Relaxed structures: NaTaOCl4

Biaxial strain was applied to NaTaOCl4 in the (100) plane. Positive strain is tensile. Indices refer to the conventional cell of the ordered crystal (C2). The atoms and the rest of the lattice relaxed, so that the only stress is the imposed one.

NaTaOCl4 (C2), relaxed in LDA (VASP):
{"group": "C2", "cell": {"a": 12.02, "b": 3.823, "c": 6.666, "beta": 106.77}, "sites": [["Cl", "4c", 0.1408, 0.501, 0.3142], ["Cl", "4c", 0.1455, 0.5011, 0.826], ["Na", "2a", 0, 0.0004, 0], ["O", "2b", 0, 0, 0.5], ["Ta", "2b", 0, 0.4985, 0.5]]}

NaTaOCl4 (C2), relaxed in r2SCAN+D3(BJ) (our DFT code):
{"group": "C2", "cell": {"a": 12.502, "b": 3.845, "c": 6.829, "beta": 107.22}, "sites": [["Cl", "4c", 0.1334, 0.5047, 0.3116], ["Cl", "4c", 0.1438, 0.5064, 0.8184], ["Na", "2a", 0, 0.0006, 0], ["O", "2b", 0, 0.9993, 0.5], ["Ta", "2b", 0, 0.4811, 0.5]]}

NaTaOCl4 (C2), relaxed in HSE06+D3(BJ) (our DFT code):
{"group": "C2", "cell": {"a": 12.313, "b": 3.841, "c": 6.794, "beta": 107.43}, "sites": [["Cl", "4c", 0.1346, 0.5054, 0.3112], ["Cl", "4c", 0.1457, 0.5079, 0.8192], ["Na", "2a", 0, 0.0007, 0], ["O", "2b", 0, 0.9991, 0.5], ["Ta", "2b", 0, 0.4768, 0.5]]}

NaTaOCl4 (C2), -0.8% biaxial strain in the (100) plane, relaxed in rVV10 (our DFT code):
{"group": "C2", "cell": {"a": 12.396, "b": 3.849, "c": 6.815, "beta": 106.27}, "sites": [["Cl", "4c", 0.1401, 0.5003, 0.3157], ["Cl", "4c", 0.1421, 0.5003, 0.8248], ["Na", "2a", 0, 0.0004, 0], ["O", "2b", 0, 0.0006, 0.5], ["Ta", "2b", 0, 0.5011, 0.5]]}

NaTaOCl4 (C2), -0.8% biaxial strain in the (100) plane, relaxed in LDA (VASP):
{"group": "C2/m", "cell": {"a": 11.975, "b": 3.793, "c": 6.613, "beta": 105.04}, "sites": [["Cl", "4i", 0.1391, 0, 0.8293], ["Cl", "4i", 0.1465, 0, 0.321], ["Na", "2b", 0, 0.5, 0], ["O", "2d", 0, 0.5, 0.5], ["Ta", "2c", 0, 0, 0.5]]}

NaTaOCl4 (C2), -0.8% biaxial strain in the (100) plane, relaxed in r2SCAN+D3(BJ) (our DFT code):
{"group": "C2", "cell": {"a": 12.499, "b": 3.813, "c": 6.773, "beta": 106.35}, "sites": [["Cl", "4c", 0.1363, 0.501, 0.3146], ["Cl", "4c", 0.1406, 0.5011, 0.8213], ["Na", "2a", 0, 0.0005, 0], ["O", "2b", 0, 0.0003, 0.5], ["Ta", "2b", 0, 0.4983, 0.5]]}

NaTaOCl4 (C2), -0.8% biaxial strain in the (100) plane, relaxed in HSE06+D3(BJ) (our DFT code) (doubtful: the cell's symmetry or starting geometry may have kept it from a lower structure):
{"group": "C2", "cell": {"a": 12.31, "b": 3.811, "c": 6.738, "beta": 106.49}, "sites": [["Cl", "4c", 0.1379, 0.5007, 0.3148], ["Cl", "4c", 0.1421, 0.5008, 0.8226], ["Na", "2a", 0, 0.0004, 0], ["O", "2b", 0, 0.0004, 0.5], ["Ta", "2b", 0, 0.4994, 0.5]]}

NaTaOCl4 (C2), -1.6% biaxial strain in the (100) plane, relaxed in rVV10 (our DFT code) (doubtful):
{"group": "C2", "cell": {"a": 12.42, "b": 3.818, "c": 6.76, "beta": 105.72}, "sites": [["Cl", "4c", 0.1404, 0.5002, 0.8264], ["Cl", "4c", 0.1414, 0.5002, 0.3165], ["Na", "2a", 0, 0.0005, 0], ["O", "2b", 0, 0.0005, 0.5], ["Ta", "2b", 0, 0.5012, 0.5]]}

NaTaOCl4 (C2), -1.6% biaxial strain in the (100) plane, relaxed in LDA (VASP):
{"group": "C2", "cell": {"a": 12.02, "b": 3.762, "c": 6.56, "beta": 104.8}, "sites": [["Cl", "4c", 0.1387, 0.5004, 0.8304], ["Cl", "4c", 0.1465, 0.5003, 0.3203], ["Na", "2a", 0, 0.0005, 0], ["O", "2b", 0, 0.0004, 0.5], ["Ta", "2b", 0, 0.5008, 0.5]]}

NaTaOCl4 (C2), -1.6% biaxial strain in the (100) plane, relaxed in r2SCAN+D3(BJ) (our DFT code):
{"group": "C2/m", "cell": {"a": 12.524, "b": 3.782, "c": 6.719, "beta": 105.9}, "sites": [["Cl", "4i", 0.1371, 0, 0.3145], ["Cl", "4i", 0.1394, 0, 0.8226], ["Na", "2b", 0, 0.5, 0], ["O", "2d", 0, 0.5, 0.5], ["Ta", "2c", 0, 0, 0.5]]}

NaTaOCl4 (C2), -1.6% biaxial strain in the (100) plane, relaxed in HSE06+D3(BJ) (our DFT code):
{"group": "C2/m", "cell": {"a": 12.331, "b": 3.781, "c": 6.684, "beta": 106.0}, "sites": [["Cl", "4i", 0.1388, 0, 0.3151], ["Cl", "4i", 0.1407, 0, 0.8241], ["Na", "2b", 0, 0.5, 0], ["O", "2d", 0, 0.5, 0.5], ["Ta", "2c", 0, 0, 0.5]]}

NaTaOCl4 (C2), -2.4% biaxial strain in the (100) plane, relaxed in rVV10 (our DFT code) (doubtful):
{"group": "C2/m", "cell": {"a": 12.448, "b": 3.787, "c": 6.705, "beta": 105.04}, "sites": [["Cl", "4i", 0.1385, 0, 0.8277], ["Cl", "4i", 0.1427, 0, 0.3174], ["Na", "2b", 0, 0.5, 0], ["O", "2d", 0, 0.5, 0.5], ["Ta", "2c", 0, 0, 0.5]]}

NaTaOCl4 (C2), -2.4% biaxial strain in the (100) plane, relaxed in LDA (VASP):
{"group": "C2/m", "cell": {"a": 12.05, "b": 3.732, "c": 6.508, "beta": 104.13}, "sites": [["Cl", "4i", 0.137, 0, 0.8311], ["Cl", "4i", 0.1475, 0, 0.3204], ["Na", "2b", 0, 0.5, 0], ["O", "2d", 0, 0.5, 0.5], ["Ta", "2c", 0, 0, 0.5]]}

NaTaOCl4 (C2), -2.4% biaxial strain in the (100) plane, relaxed in r2SCAN+D3(BJ) (our DFT code):
{"group": "C2/m", "cell": {"a": 12.539, "b": 3.751, "c": 6.664, "beta": 105.3}, "sites": [["Cl", "4i", 0.1378, 0, 0.824], ["Cl", "4i", 0.1384, 0, 0.3152], ["Na", "2b", 0, 0.5, 0], ["O", "2d", 0, 0.5, 0.5], ["Ta", "2c", 0, 0, 0.5]]}

NaTaOCl4 (C2), -2.4% biaxial strain in the (100) plane, relaxed in HSE06+D3(BJ) (our DFT code):
{"group": "C2/m", "cell": {"a": 12.351, "b": 3.75, "c": 6.63, "beta": 105.42}, "sites": [["Cl", "4i", 0.1391, 0, 0.8255], ["Cl", "4i", 0.1401, 0, 0.3157], ["Na", "2b", 0, 0.5, 0], ["O", "2d", 0, 0.5, 0.5], ["Ta", "2c", 0, 0, 0.5]]}

NaTaOCl4 (C2), -2.4% biaxial strain in the (100) plane, other dimensions held, relaxed in rVV10 (our DFT code):
{"group": "C2/m", "cell": {"a": 12.349, "b": 3.787, "c": 6.705, "beta": 106.53}, "sites": [["Cl", "4i", 0.1413, 0, 0.3156], ["Cl", "4i", 0.1434, 0, 0.8294], ["Na", "2b", 0, 0.5, 0], ["O", "2d", 0, 0.5, 0.5], ["Ta", "2c", 0, 0, 0.5]]}

NaTaOCl4 (C2), -2.4% biaxial strain in the (100) plane, other dimensions held, relaxed in LDA (VASP):
{"group": "C2/m", "cell": {"a": 11.996, "b": 3.732, "c": 6.505, "beta": 106.41}, "sites": [["Cl", "4i", 0.144, 0, 0.3164], ["Cl", "4i", 0.1445, 0, 0.8329], ["Na", "2b", 0, 0.5, 0], ["O", "2d", 0, 0.5, 0.5], ["Ta", "2c", 0, 0, 0.5]]}

NaTaOCl4 (C2), -2.4% biaxial strain in the (100) plane, other dimensions held, relaxed in r2SCAN+D3(BJ) (our DFT code):
{"group": "C2/m", "cell": {"a": 12.46, "b": 3.751, "c": 6.664, "beta": 106.64}, "sites": [["Cl", "4i", 0.1371, 0, 0.3137], ["Cl", "4i", 0.1421, 0, 0.8256], ["Na", "2b", 0, 0.5, 0], ["O", "2d", 0, 0.5, 0.5], ["Ta", "2c", 0, 0, 0.5]]}

NaTaOCl4 (C2), -2.4% biaxial strain in the (100) plane, other dimensions held, relaxed in HSE06+D3(BJ) (our DFT code):
{"group": "C2/m", "cell": {"a": 12.287, "b": 3.75, "c": 6.63, "beta": 107.01}, "sites": [["Cl", "4i", 0.1383, 0, 0.3139], ["Cl", "4i", 0.144, 0, 0.8273], ["Na", "2b", 0, 0.5, 0], ["O", "2d", 0, 0.5, 0.5], ["Ta", "2c", 0, 0, 0.5]]}
